Relaxed point defects in Sr4PI5 (C2/m)

Each is one defect in a periodic cell, named by the atoms that it adds and removes. Nearby atoms may have rearranged, and its site needn't be the most stable one. Unless it was free, the lattice is the bulk crystal's, which may come from another functional.

One interstitial Sr atom (I25P5Sr21, charge +1, atomic moments summing to 0.2 μB), loosely relaxed in r2SCAN+rVV10:
51
Lattice="10.0384 -6.8817 -0.0501 2.2494 9.1756 -8.7627 7.789 6.8817 8.7127" pbc="T T T"
P 12.252 2.31 -8.799
I 8.473 4.699 -7.313
Sr 11.732 4.636 -6.881
I 14.848 4.611 -5.797
I 4.935 6.96 -5.716
I 11.153 6.953 -4.454
I 11.213 2.354 -4.44
I 7.424 -0.02 -3.17
I 7.434 4.679 -3.12
I 17.367 6.897 -3.036
I 7.353 9.182 -3.016
Sr 10.48 -4.619 -2.074
Sr 10.528 0.014 -2.093
Sr 10.552 4.618 -2.044
Sr 10.549 9.156 -1.937
I 3.794 2.275 -1.524
I 13.877 4.612 -1.517
I 3.832 6.921 -1.54
I 13.834 9.197 -1.509
Sr 7.138 -2.359 -0.971
Sr 7.172 2.295 -0.988
Sr 7.164 6.877 -0.782
Sr 17.121 9.251 -0.755
Sr 7.116 11.455 -0.591
P 10.02 -2.296 -0.121
P 10.036 2.295 -0.079
P 10.067 6.877 -0.037
P 10.039 11.47 -0.016
Sr 12.918 -2.272 0.56
Sr 2.857 -0.018 0.677
Sr 12.971 2.284 0.7
Sr 12.989 6.888 0.76
Sr 12.956 11.49 0.766
I 6.257 -0.032 1.352
I 16.294 2.199 1.449
I 6.256 4.585 1.368
I 16.309 6.925 1.464
Sr 9.643 -0.037 1.844
Sr 9.655 4.598 1.892
Sr 9.598 9.147 1.973
Sr 9.6 13.784 1.982
I 12.713 -0.083 2.941
I 12.712 4.547 3.005
I 12.694 9.183 3.027
Sr 5.745 2.3 3.614
I 8.953 2.273 4.344
I 8.847 6.796 4.324
I 8.924 11.453 4.326
I 15.166 2.188 5.567
Sr 8.268 4.605 6.825
I 11.574 4.581 7.198

I in place of one P atom (I26P4Sr20, charge +2), relaxed in r2SCAN+rVV10:
50
Lattice="10.0384 -6.8817 -0.0501 2.2494 9.1756 -8.7627 7.789 6.8817 8.7127" pbc="T T T"
I 8.54 4.525 -7.469
Sr 11.749 4.884 -6.658
I 14.849 4.634 -5.729
I 4.779 6.877 -5.659
I 11.167 2.332 -4.545
I 1.128 4.591 -4.382
I 11.158 7.002 -4.374
I 7.446 0.011 -3.158
I 7.415 4.601 -3.154
I 7.293 9.179 -3.105
Sr 10.613 -4.384 -2.164
Sr 10.538 0.082 -2.059
Sr 10.504 4.605 -2.045
Sr 10.349 9.15 -2.008
I 13.606 9.203 -1.566
I 13.807 4.646 -1.538
I 3.778 6.884 -1.498
I 3.785 2.173 -1.388
Sr 16.755 9.172 -1.161
Sr 7.161 -2.274 -0.907
Sr 7.177 2.311 -0.881
Sr 7.078 6.846 -0.829
Sr 7.055 11.458 -0.82
P 10.082 -2.308 -0.076
P 10.085 2.31 -0.069
I 0.004 0.004 -0.003
P 10.002 6.869 -0.034
P 10.002 11.485 -0.028
Sr 13.028 -2.28 0.72
Sr 13.009 2.33 0.725
Sr 12.909 6.868 0.776
Sr 12.924 11.451 0.803
Sr 3.329 0.004 1.059
I 16.299 7.004 1.286
I 16.309 2.29 1.393
I 6.274 4.531 1.435
I 6.477 -0.025 1.46
Sr 9.734 0.027 1.904
Sr 9.578 4.574 1.94
Sr 9.546 9.097 1.957
Sr 9.474 13.564 2.058
I 12.787 0.001 3.003
I 12.667 4.576 3.047
I 12.638 9.166 3.054
I 8.922 2.178 4.27
I 8.915 6.846 4.441
I 15.308 2.299 5.56
I 5.234 4.543 5.626
Sr 8.333 4.296 6.555
I 11.542 4.651 7.366

I in place of one Sr atom (I26P5Sr19, charge +1), loosely relaxed in r2SCAN+rVV10:
50
Lattice="10.0384 -6.8817 -0.0501 2.2494 9.1756 -8.7627 7.789 6.8817 8.7127" pbc="T T T"
I 8.559 4.557 -7.333
Sr 11.84 4.624 -6.778
Sr 1.773 6.945 -6.657
I 14.927 4.652 -5.807
I 4.868 6.669 -5.833
I 11.163 -2.266 -4.377
I 11.164 2.269 -4.42
I 11.128 6.864 -4.391
I 6.888 9.12 -3.305
I 7.4 0.02 -3.107
I 7.403 4.559 -3.144
Sr 10.499 4.562 -2.131
Sr 10.529 -4.585 -1.96
Sr 10.465 0.022 -1.971
I 13.768 4.6 -1.57
I 14.026 9.124 -1.622
I 13.75 0.016 -1.534
I 3.784 2.288 -1.456
I 10.199 9.157 -1.355
Sr 7.068 11.372 -1.106
Sr 7.031 6.953 -1.035
Sr 17.217 9.141 -0.896
Sr 7.139 -2.291 -0.828
Sr 7.099 2.314 -0.822
P 10.049 11.365 -0.067
P 10.044 -2.278 -0.017
P 10.028 2.384 -0.021
P 10.025 6.982 -0.027
P 10.092 15.959 -0.01
Sr 13.11 6.941 0.626
Sr 13.133 11.366 0.562
Sr 12.972 -2.253 0.735
Sr 12.962 2.333 0.738
Sr 2.98 -0.032 0.843
I 6.294 4.72 1.341
I 16.388 6.712 1.283
I 6.318 9.2 1.31
I 6.286 0.012 1.434
Sr 9.57 -0.016 2.046
Sr 9.517 4.451 2.103
Sr 9.525 9.204 2.131
I 12.669 4.705 2.932
I 12.679 9.173 2.911
I 12.712 0.048 2.998
I 8.933 6.899 4.345
I 8.909 2.26 4.418
I 15.265 2.3 5.604
I 5.256 4.601 5.578
Sr 8.325 4.618 6.649
I 11.6 4.609 7.196

I in place of one Sr atom (I26P5Sr19, charge -1), loosely relaxed in r2SCAN+rVV10:
50
Lattice="10.0384 -6.8817 -0.0501 2.2494 9.1756 -8.7627 7.789 6.8817 8.7127" pbc="T T T"
I 8.481 4.565 -7.365
Sr 11.806 4.617 -6.787
I 14.922 4.622 -5.802
I 4.902 6.718 -5.848
I 11.179 -2.245 -4.378
I 11.159 2.232 -4.443
I 11.118 6.813 -4.406
I 6.993 9.119 -3.254
I 7.406 0.013 -3.075
I 7.375 4.496 -3.14
Sr 10.511 4.456 -2.121
Sr 10.525 -4.552 -1.978
Sr 10.499 -0.007 -1.962
I 14.003 9.168 -1.684
I 13.826 4.55 -1.588
I 3.804 2.3 -1.457
I 3.772 6.86 -1.475
Sr 7.212 6.924 -0.994
Sr 7.207 11.394 -1.04
I 10.183 9.114 -0.88
Sr 17.186 9.157 -0.895
Sr 7.134 -2.286 -0.79
Sr 7.143 2.299 -0.776
P 10.043 -2.277 -0.007
P 0.032 0.045 0.006
P 10.051 2.245 -0.006
P 10.019 6.494 -0.045
P 10.009 11.8 -0.044
Sr 12.93 6.937 0.496
Sr 12.923 11.388 0.467
Sr 12.97 -2.268 0.739
Sr 12.978 2.316 0.708
Sr 2.935 -0.023 0.804
I 16.298 6.776 1.267
I 6.317 9.175 1.33
I 6.275 4.678 1.354
I 6.259 0.006 1.453
Sr 9.583 4.478 2.036
Sr 9.556 13.841 1.952
Sr 9.572 -0.019 2.085
Sr 9.534 9.269 2.091
I 12.76 4.685 2.9
I 12.691 9.17 2.852
I 12.735 0.042 2.986
I 8.954 6.958 4.333
I 8.922 2.306 4.403
I 15.246 2.34 5.609
I 5.204 4.631 5.567
Sr 8.285 4.684 6.65
I 11.614 4.649 7.17

I in place of one Sr atom (I26P5Sr19, charge -3), relaxed in r2SCAN+rVV10:
50
Lattice="10.0384 -6.8817 -0.0501 2.2494 9.1756 -8.7627 7.789 6.8817 8.7127" pbc="T T T"
I 5.069 8.048 -7.967
I 8.48 4.61 -7.33
Sr 11.811 4.578 -6.898
Sr 2.045 7.126 -6.839
I 14.79 4.698 -5.634
I 4.347 5.9 -4.925
I 11.117 2.34 -4.41
I 11.059 6.921 -4.436
I 7.39 0.077 -3.086
I 7.37 9.224 -3.094
I 7.513 4.598 -3.049
Sr 10.543 -4.568 -1.995
Sr 10.522 -0.006 -2.048
Sr 10.565 4.63 -2.013
Sr 10.495 9.276 -2.033
I 3.829 2.516 -1.579
I 13.719 9.048 -1.597
I 13.876 4.534 -1.541
I 13.812 0.025 -1.335
Sr 16.991 9.244 -1.078
Sr 6.999 -2.291 -0.874
Sr 7.082 2.32 -0.78
Sr 7.153 6.933 -0.834
Sr 7.242 11.603 -0.844
P 10.015 -2.23 -0.066
P 10.089 11.531 -0.058
P 10.075 2.347 -0.049
P 10.045 6.937 -0.038
Sr 12.993 6.861 0.641
Sr 12.917 -2.4 0.792
Sr 12.966 2.31 0.772
Sr 13.012 11.719 0.809
I 16.358 2.36 1.32
I 16.325 6.955 1.302
I 6.393 0.052 1.399
I 6.283 4.685 1.443
Sr 9.571 0.024 1.925
Sr 9.591 4.627 1.944
Sr 9.691 9.338 1.983
I 12.734 4.64 2.938
I 12.826 9.057 2.893
I 12.677 0.023 3.032
I 18.452 4.635 4.165
I 8.761 2.338 4.262
I 9.089 6.944 4.326
I 15.318 2.346 5.448
I 5.395 4.6 5.595
I 11.803 3.717 6.559
Sr 8.611 4.844 6.956
P 17.417 0.195 8.542

I in place of one Sr atom (I26P5Sr19, charge -2, atomic moments summing to 0.5 μB), relaxed in r2SCAN+rVV10:
50
Lattice="10.0384 -6.8817 -0.0501 2.2494 9.1756 -8.7627 7.789 6.8817 8.7127" pbc="T T T"
I 4.665 8.332 -8.101
I 8.528 4.584 -7.359
Sr 11.865 4.63 -6.817
Sr 1.917 6.978 -6.768
I 14.845 4.722 -5.618
I 4.467 6.1 -4.996
I 11.141 2.331 -4.427
I 11.082 6.918 -4.426
I 7.431 0.063 -3.112
I 7.51 4.57 -3.055
I 7.395 9.199 -3.12
Sr 10.624 -4.541 -2.013
Sr 10.542 0.004 -2.034
Sr 10.557 4.608 -2.012
Sr 10.502 9.247 -2.032
I 3.853 2.549 -1.599
I 13.737 9.138 -1.559
I 13.867 4.553 -1.537
I 13.818 0.032 -1.355
Sr 16.969 9.187 -1.034
Sr 7.085 -2.304 -0.901
Sr 7.206 11.537 -0.861
Sr 7.08 2.289 -0.781
Sr 7.149 6.909 -0.848
P 10.054 -2.264 -0.058
P 10.073 11.518 -0.058
P 10.066 2.327 -0.041
P 10.052 6.922 -0.047
Sr 12.986 6.884 0.654
Sr 12.97 -2.367 0.806
Sr 12.967 2.312 0.776
Sr 12.998 11.809 0.806
I 16.358 2.332 1.33
I 16.326 6.915 1.314
I 6.307 -0.041 1.358
I 6.305 4.659 1.45
Sr 9.541 0.013 1.919
Sr 9.603 4.621 1.94
Sr 9.681 9.278 1.958
I 12.816 9.142 2.873
I 12.651 0.037 3.041
I 12.74 4.649 2.951
I 18.538 4.608 4.181
I 8.791 2.331 4.276
I 9.075 6.928 4.347
I 15.355 2.268 5.511
I 5.358 4.597 5.613
I 11.817 3.888 6.672
Sr 8.517 4.703 6.838
P 17.446 0.139 8.57

P in place of one I atom (I24P6Sr20, charge -2), relaxed in r2SCAN+rVV10:
50
Lattice="10.0384 -6.8817 -0.0501 2.2494 9.1756 -8.7627 7.789 6.8817 8.7127" pbc="T T T"
I 8.52 4.526 -7.314
Sr 11.874 4.571 -6.846
I 14.944 4.607 -5.735
I 4.927 6.858 -5.703
I 11.203 2.275 -4.415
I 11.214 6.829 -4.374
I 7.463 -0.007 -3.25
I 7.371 4.545 -3.074
I 7.416 9.179 -3.102
Sr 10.522 9.17 -2.055
Sr 10.499 -4.574 -2.008
Sr 10.442 -0.014 -1.981
Sr 10.465 4.546 -2.036
I 3.732 2.411 -1.534
I 13.823 4.553 -1.491
I 3.756 6.911 -1.459
I 13.84 9.147 -1.512
Sr 7.11 6.861 -0.855
Sr 17.219 9.208 -0.867
Sr 7.147 11.474 -0.837
Sr 7.047 -2.146 -0.731
Sr 7.015 2.122 -0.747
P 10.066 -2.33 -0.051
P 10.049 2.33 -0.06
P 10.031 6.89 -0.053
P 10.057 11.462 -0.051
P 0.03 0.001 -0.003
Sr 12.946 6.859 0.717
Sr 12.994 11.481 0.721
Sr 12.908 -2.269 0.767
Sr 12.876 2.254 0.776
Sr 3.495 0.018 0.856
P 6.375 -0.005 1.039
I 16.323 6.871 1.343
I 16.277 2.293 1.354
I 6.225 4.651 1.419
Sr 9.17 -0.015 1.889
Sr 9.518 4.556 1.914
Sr 9.563 9.185 1.929
Sr 9.654 13.814 1.922
I 12.502 0.001 3.026
I 12.642 4.598 2.996
I 12.675 9.162 2.972
I 8.912 6.897 4.312
I 8.913 11.491 4.298
I 8.927 2.333 4.376
I 15.178 2.317 5.634
I 5.167 4.605 5.673
Sr 8.294 4.637 6.759
I 11.551 4.5 7.166

P in place of one I atom (I24P6Sr20, charge -1, atomic moments summing to 0.4 μB), relaxed in r2SCAN+rVV10:
50
Lattice="10.0384 -6.8817 -0.0501 2.2494 9.1756 -8.7627 7.789 6.8817 8.7127" pbc="T T T"
I 8.532 4.502 -7.294
Sr 11.882 4.56 -6.837
I 4.943 6.873 -5.729
I 4.928 11.466 -5.716
I 11.186 2.274 -4.422
I 11.167 6.859 -4.428
I 7.378 -0.01 -3.082
I 7.384 4.574 -3.077
I 7.428 9.184 -3.124
Sr 10.513 -4.578 -2.021
Sr 10.457 -0.01 -2.015
Sr 10.485 4.571 -2.039
Sr 10.531 9.173 -2.049
I 3.756 2.404 -1.525
I 13.819 4.565 -1.5
I 3.756 6.908 -1.453
I 13.845 9.153 -1.513
Sr 17.224 9.178 -0.863
Sr 7.114 6.886 -0.849
Sr 7.141 11.473 -0.835
Sr 7.076 -2.271 -0.719
Sr 7.053 2.253 -0.732
P 10.038 2.321 -0.064
P 10.036 6.894 -0.054
P 10.058 11.464 -0.055
P 10.05 -2.321 -0.05
P 0.067 -0.007 -0.006
Sr 12.957 6.869 0.729
Sr 12.987 11.465 0.725
Sr 12.921 -2.268 0.759
Sr 3.257 0.01 0.775
Sr 12.897 2.271 0.774
P 6.307 -0.006 1.026
I 16.285 2.3 1.364
I 6.236 4.666 1.445
I 16.332 6.869 1.377
Sr 9.282 -0.006 1.86
Sr 9.547 4.581 1.922
Sr 9.57 9.187 1.934
Sr 9.648 13.791 1.927
I 12.506 -0.002 3.016
I 12.653 4.596 3.007
I 12.678 9.167 2.992
I 8.884 2.301 4.327
I 18.948 4.61 4.263
I 8.911 6.896 4.321
I 15.186 2.295 5.638
I 5.171 4.598 5.672
Sr 8.295 4.606 6.736
I 11.565 4.506 7.176

P in place of one Sr atom (I25P6Sr19, charge +1), loosely relaxed in r2SCAN+rVV10:
50
Lattice="10.0384 -6.8817 -0.0501 2.2494 9.1756 -8.7627 7.789 6.8817 8.7127" pbc="T T T"
I 8.536 4.532 -7.35
Sr 11.843 4.59 -6.799
I 4.866 6.725 -5.817
I 4.937 11.407 -5.728
I 11.132 -2.245 -4.377
I 11.151 2.265 -4.423
I 11.203 6.823 -4.438
I 7.749 9.16 -3.166
I 7.389 0.018 -3.103
I 7.395 4.619 -3.127
Sr 10.495 4.615 -2.143
Sr 10.489 -4.59 -1.979
Sr 10.465 0.027 -1.974
I 13.781 4.596 -1.569
I 13.884 9.146 -1.641
I 3.76 2.303 -1.475
I 3.744 6.928 -1.493
P 10.253 9.18 -1.213
Sr 7.03 6.98 -0.976
Sr 7.042 11.367 -1.006
Sr 17.148 9.142 -0.943
Sr 7.124 -2.295 -0.826
Sr 7.093 2.323 -0.836
P 10.02 2.398 -0.054
P 10.017 7.304 -0.11
P 10.025 11.07 -0.118
P 10.039 15.936 -0.055
P 10.038 -2.284 -0.025
Sr 13.068 6.994 0.615
Sr 13.097 11.342 0.603
Sr 12.928 2.34 0.746
Sr 12.953 -2.286 0.753
Sr 2.935 -0.051 0.758
I 16.3 2.315 1.318
I 6.288 4.723 1.344
I 16.35 6.75 1.29
I 6.254 0.009 1.408
Sr 9.549 -0.012 2.043
Sr 9.541 13.806 2.017
Sr 9.514 4.493 2.052
Sr 9.521 9.195 2.161
I 12.652 4.753 2.902
I 12.703 0.036 2.988
I 12.701 9.176 2.969
I 8.95 2.299 4.356
I 8.89 6.865 4.375
I 15.211 2.307 5.591
I 5.192 4.538 5.605
Sr 8.278 4.534 6.643
I 11.562 4.545 7.195

P in place of one Sr atom (I25P6Sr19, charge +3), loosely relaxed in r2SCAN+rVV10:
50
Lattice="10.0384 -6.8817 -0.0501 2.2494 9.1756 -8.7627 7.789 6.8817 8.7127" pbc="T T T"
I 8.594 4.504 -7.347
Sr 11.881 4.61 -6.792
Sr 11.817 0.245 -6.681
I 4.877 6.734 -5.846
I 4.972 11.363 -5.702
I 11.131 -2.166 -4.44
I 11.145 2.315 -4.375
I 11.155 6.775 -4.4
I 7.36 0.017 -3.118
I 7.322 4.597 -3.123
I 8.101 9.13 -3.082
Sr 10.398 4.519 -2.151
Sr 10.502 -4.553 -2.018
Sr 10.405 0.028 -1.964
I 13.701 0.079 -1.559
I 13.863 9.099 -1.617
I 3.752 2.336 -1.504
I 13.642 4.643 -1.541
Sr 6.826 11.486 -1.143
Sr 6.829 6.88 -0.977
P 9.792 9.197 -1.025
Sr 17.156 9.185 -1.02
Sr 7.114 -2.304 -0.849
Sr 7.043 2.278 -0.819
P 10 11.087 -0.305
P 10.009 7.34 -0.237
P 10.059 15.97 -0.098
P 10.04 -2.3 -0.032
P 9.976 2.363 -0.015
Sr 13.238 11.356 0.608
Sr 2.975 -0.036 0.711
Sr 13.193 7.01 0.733
Sr 12.954 -2.299 0.775
Sr 12.89 2.339 0.796
I 16.33 2.377 1.2
I 16.436 6.746 1.255
I 6.25 -0.026 1.449
I 6.281 4.714 1.373
Sr 9.546 -0.088 2.067
Sr 9.437 4.231 2.216
Sr 9.491 9.263 2.255
I 12.563 4.77 2.931
I 12.691 0.021 3.001
I 12.636 9.235 2.978
I 8.848 6.87 4.238
I 8.996 2.129 4.556
I 15.241 2.346 5.524
I 5.241 4.575 5.517
Sr 8.302 4.664 6.572
I 11.558 4.53 7.163

P in place of one Sr atom (I25P6Sr19, charge -1), loosely relaxed in r2SCAN+rVV10:
50
Lattice="10.0384 -6.8817 -0.0501 2.2494 9.1756 -8.7627 7.789 6.8817 8.7127" pbc="T T T"
I 8.539 4.499 -7.381
Sr 11.818 4.578 -6.805
I 4.866 6.59 -5.881
I 11.164 2.237 -4.454
I 11.116 6.85 -4.493
I 11.173 -2.286 -4.318
I 6.738 9.107 -3.405
I 7.394 0.041 -3.055
I 7.431 4.671 -3.083
Sr 10.55 4.68 -2.106
Sr 10.496 0.055 -1.977
Sr 10.525 -4.614 -1.947
I 13.971 9.11 -1.706
I 13.825 4.608 -1.569
I 3.751 6.919 -1.467
I 3.792 2.262 -1.426
Sr 7.263 7.193 -0.985
P 9.752 9.173 -1.036
Sr 7.27 11.124 -1.04
Sr 17.196 9.059 -0.928
Sr 7.149 -2.286 -0.79
Sr 7.135 2.39 -0.806
P 10.046 2.412 -0.055
P 10.046 -2.268 -0.024
P 10.105 7.138 0.023
P 10.093 11.213 0.02
P 10.079 15.935 -0.029
Sr 13.046 11.251 0.518
Sr 13.069 6.996 0.581
Sr 12.977 -2.226 0.693
Sr 12.961 2.369 0.709
Sr 2.942 -0.072 0.863
I 16.372 6.664 1.229
I 6.3 4.809 1.294
I 6.287 0.038 1.42
I 16.249 2.317 1.425
Sr 9.574 4.711 1.93
Sr 9.56 13.626 1.934
Sr 9.577 0.043 2.036
Sr 9.499 9.174 2.115
I 12.655 -4.488 2.896
I 12.708 4.734 2.91
I 12.718 0.056 2.971
I 12.721 9.155 2.968
I 8.975 2.423 4.247
I 8.951 6.874 4.445
I 15.243 2.302 5.649
I 5.259 4.458 5.633
Sr 8.324 4.466 6.708
I 11.619 4.584 7.229

P in place of one Sr atom (I25P6Sr19, charge -3), loosely relaxed in r2SCAN+rVV10:
50
Lattice="10.0384 -6.8817 -0.0501 2.2494 9.1756 -8.7627 7.789 6.8817 8.7127" pbc="T T T"
I 8.525 4.531 -7.333
Sr 12.028 4.352 -6.883
Sr 2.017 7.093 -6.814
I 14.835 4.862 -5.399
I 4.854 6.609 -5.339
I 11.157 2.27 -4.359
I 11.07 6.867 -4.416
I 7.487 -0.046 -3.083
I 7.528 4.559 -3.042
I 7.336 9.243 -3.029
Sr 10.577 -0.103 -1.991
Sr 10.569 4.585 -2.002
Sr 10.432 9.242 -2.037
Sr 0.665 2.085 -1.812
I 3.981 2.604 -1.707
I 13.632 9.178 -1.564
I 13.852 4.587 -1.436
I 3.806 6.868 -1.313
Sr 16.846 9.212 -1.145
Sr 7.192 -2.403 -0.808
Sr 7.119 2.218 -0.801
Sr 7.14 6.888 -0.831
Sr 7.23 11.634 -0.8
P 19.38 9.162 -0.269
P 10.12 -2.356 -0.012
P 10.097 2.273 -0.03
P 10.039 6.902 -0.031
P 10.1 11.521 -0.032
P 1.426 -0.011 0.353
Sr 12.966 6.911 0.72
Sr 13.002 -2.541 0.807
Sr 12.986 2.28 0.77
Sr 13.022 11.732 0.782
I 16.358 2.353 1.331
I 6.326 -0.072 1.37
I 6.327 4.605 1.432
I 16.262 6.946 1.352
Sr 9.6 4.567 1.94
Sr 9.593 -0.079 1.952
Sr 9.644 9.274 1.954
I 12.762 9.2 2.921
I 12.743 -0.013 2.987
I 12.711 4.609 2.962
I 8.89 2.304 4.316
I 18.864 4.59 4.256
I 9.039 6.895 4.295
I 15.394 2.35 5.483
I 5.357 4.56 5.578
Sr 8.471 4.808 6.903
I 11.789 4.259 6.982

P in place of one Sr atom (I25P6Sr19, charge +2, atomic moments summing to 0.5 μB), loosely relaxed in r2SCAN+rVV10:
50
Lattice="10.0384 -6.8817 -0.0501 2.2494 9.1756 -8.7627 7.789 6.8817 8.7127" pbc="T T T"
I 8.554 4.519 -7.359
Sr 11.852 4.598 -6.803
Sr 11.789 0.169 -6.713
I 4.863 6.725 -5.85
I 4.943 11.386 -5.727
I 11.134 -2.197 -4.413
I 11.136 2.295 -4.394
I 11.164 6.793 -4.421
I 7.372 0.019 -3.107
I 7.348 4.613 -3.106
I 7.932 9.144 -3.098
Sr 10.437 4.565 -2.139
Sr 10.495 -4.569 -2.002
Sr 10.428 0.028 -1.961
I 13.702 4.622 -1.558
I 13.862 9.118 -1.647
I 13.733 0.068 -1.546
I 3.751 2.319 -1.493
P 10.054 9.197 -1.139
Sr 6.924 11.438 -1.07
Sr 6.915 6.935 -0.958
Sr 17.148 9.169 -0.996
Sr 7.118 -2.301 -0.839
Sr 7.06 2.294 -0.821
P 9.987 7.333 -0.155
P 9.99 11.088 -0.195
P 10.045 15.958 -0.085
P 10.035 -2.296 -0.034
P 9.987 2.379 -0.024
Sr 13.155 11.349 0.582
Sr 2.951 -0.044 0.727
Sr 13.107 7.008 0.666
Sr 12.946 -2.292 0.759
Sr 12.899 2.341 0.777
I 16.303 2.36 1.27
I 16.377 6.773 1.267
I 6.245 -0.015 1.425
I 6.28 4.707 1.373
Sr 9.543 -0.066 2.05
Sr 9.46 4.325 2.164
Sr 9.486 9.235 2.204
I 12.586 4.773 2.917
I 12.693 0.022 2.995
I 12.647 9.215 2.965
I 8.856 6.868 4.301
I 8.976 2.182 4.473
I 15.228 2.334 5.548
I 5.218 4.557 5.552
Sr 8.286 4.598 6.61
I 11.559 4.545 7.166

P in place of one Sr atom (I25P6Sr19, charge -2, atomic moments summing to 0.4 μB), loosely relaxed in r2SCAN+rVV10:
50
Lattice="10.0384 -6.8817 -0.0501 2.2494 9.1756 -8.7627 7.789 6.8817 8.7127" pbc="T T T"
I 8.556 4.518 -7.354
Sr 11.988 4.497 -6.859
I 14.851 4.788 -5.463
I 4.825 6.688 -5.406
I 11.168 2.275 -4.423
I 11.082 6.866 -4.426
I 7.496 -0.026 -3.091
I 7.505 4.561 -3.059
I 7.352 9.216 -3.048
Sr 10.581 -0.054 -2
Sr 10.561 4.577 -2.011
Sr 10.436 9.208 -2.039
Sr 0.658 2.222 -1.845
I 3.948 2.561 -1.667
I 13.852 4.592 -1.452
I 13.643 9.185 -1.549
I 3.807 6.859 -1.339
Sr 16.842 9.209 -1.153
Sr 7.171 -2.346 -0.809
Sr 7.118 2.23 -0.799
Sr 7.141 6.872 -0.827
Sr 7.2 11.578 -0.816
P 19.46 9.17 -0.238
P 10.118 -2.325 -0.019
P 10.099 2.283 -0.031
P 10.05 6.894 -0.029
P 10.088 11.495 -0.029
P 1.455 -0.014 0.321
Sr 12.969 6.901 0.734
Sr 13.026 -2.496 0.815
Sr 12.995 2.277 0.771
Sr 13.028 11.691 0.8
I 16.361 2.336 1.345
I 16.294 6.962 1.328
I 6.325 -0.055 1.39
I 6.336 4.593 1.447
Sr 9.612 4.573 1.95
Sr 9.742 13.843 1.918
Sr 9.589 -0.044 1.952
Sr 9.637 9.229 1.962
I 12.752 9.196 2.939
I 12.73 -0.017 3.012
I 12.724 4.605 2.977
I 8.907 2.305 4.338
I 18.862 4.589 4.257
I 9.025 6.889 4.361
I 15.4 2.347 5.512
I 5.354 4.564 5.592
Sr 8.457 4.673 6.87
I 11.758 4.301 7.03

Sr in place of one I atom (I24P5Sr21, charge +1), relaxed in r2SCAN+rVV10:
50
Lattice="10.0384 -6.8817 -0.0501 2.2494 9.1756 -8.7627 7.789 6.8817 8.7127" pbc="T T T"
I 8.513 4.58 -7.367
Sr 11.784 4.587 -6.859
I 4.99 6.998 -5.755
I 4.937 11.409 -5.793
I 10.931 6.938 -4.482
I 11.24 2.346 -4.41
Sr 7.091 9.247 -4.354
I 1.196 4.637 -4.349
I 7.41 0.024 -3.097
I 7.428 4.767 -3.095
I 7.342 13.573 -3.068
Sr 10.471 -4.579 -2.086
Sr 10.521 0.034 -2.038
Sr 10.547 4.636 -1.987
Sr 10.48 9.154 -1.897
I 3.795 2.347 -1.575
I 13.864 4.585 -1.504
I 3.83 6.95 -1.495
I 13.799 9.133 -1.538
Sr 7.136 -2.336 -0.903
Sr 7.159 2.399 -0.911
Sr 17.111 9.106 -0.922
Sr 7.183 7.01 -0.711
Sr 7.164 11.339 -0.675
P 10.046 -2.303 -0.06
P 10.049 2.303 -0.041
P 10.093 6.863 0.054
P 10.094 11.487 0.051
Sr 2.853 -0.005 0.495
Sr 12.988 -2.255 0.639
Sr 12.998 11.429 0.714
Sr 12.986 2.301 0.77
Sr 13.003 6.867 0.806
I 6.214 0.022 1.304
I 6.247 4.577 1.423
I 16.321 6.881 1.426
I 16.306 2.28 1.593
Sr 9.608 -0.005 1.917
Sr 9.573 4.561 1.984
Sr 9.638 9.166 2.042
Sr 9.56 13.799 1.953
I 12.676 -0.062 3.007
I 12.758 9.212 3.05
I 12.669 4.554 3.065
I 8.593 2.181 4.288
I 8.935 6.832 4.386
I 15.164 2.24 5.587
Sr 8.207 4.516 6.73
I 11.562 4.496 7.156
P 17.788 -0.005 8.625

Sr in place of one I atom (I24P5Sr21, charge +3), relaxed in r2SCAN+rVV10:
50
Lattice="10.0384 -6.8817 -0.0501 2.2494 9.1756 -8.7627 7.789 6.8817 8.7127" pbc="T T T"
I 8.424 4.571 -7.38
Sr 11.656 4.678 -7.025
I 14.788 4.583 -5.831
I 4.839 6.885 -5.819
I 11.181 -2.102 -4.438
I 11.121 6.719 -4.431
Sr 4.475 9.169 -3.653
I 7.31 0.086 -3.161
I 7.319 4.687 -3.052
I 7.517 9.101 -3.1
Sr 10.414 -4.55 -2.14
Sr 10.306 -0.049 -1.972
Sr 10.599 9.099 -2.009
Sr 10.357 4.712 -1.878
I 13.741 0.038 -1.556
I 3.697 2.405 -1.563
I 13.743 4.557 -1.512
I 13.811 9.011 -1.549
Sr 17.091 9.162 -0.982
Sr 6.979 -2.286 -0.942
Sr 7.015 2.323 -0.822
Sr 7.143 11.483 -0.786
Sr 7.133 6.855 -0.626
P 9.947 -2.283 -0.099
P 9.988 2.298 -0.082
P 20.005 9.18 -0.11
P 10.035 11.425 -0.12
P 10.024 6.909 0.056
Sr 2.871 0.01 0.516
Sr 12.96 11.393 0.579
Sr 12.866 -2.267 0.678
Sr 12.851 2.282 0.897
Sr 12.926 6.927 0.934
I 6.13 -0.026 1.387
I 16.222 2.348 1.384
I 16.275 6.895 1.379
I 6.138 4.566 1.493
Sr 9.51 13.657 1.724
Sr 9.447 -0.031 1.946
Sr 9.501 4.563 2.025
Sr 9.539 9.231 1.998
I 12.557 -0.097 3.032
I 12.601 4.581 3.101
I 12.64 9.325 3.052
I 8.811 2.208 4.321
I 8.842 6.911 4.321
I 15.118 2.29 5.524
I 15.089 -2.386 5.565
Sr 8.176 4.566 6.616
I 11.482 4.536 7.107
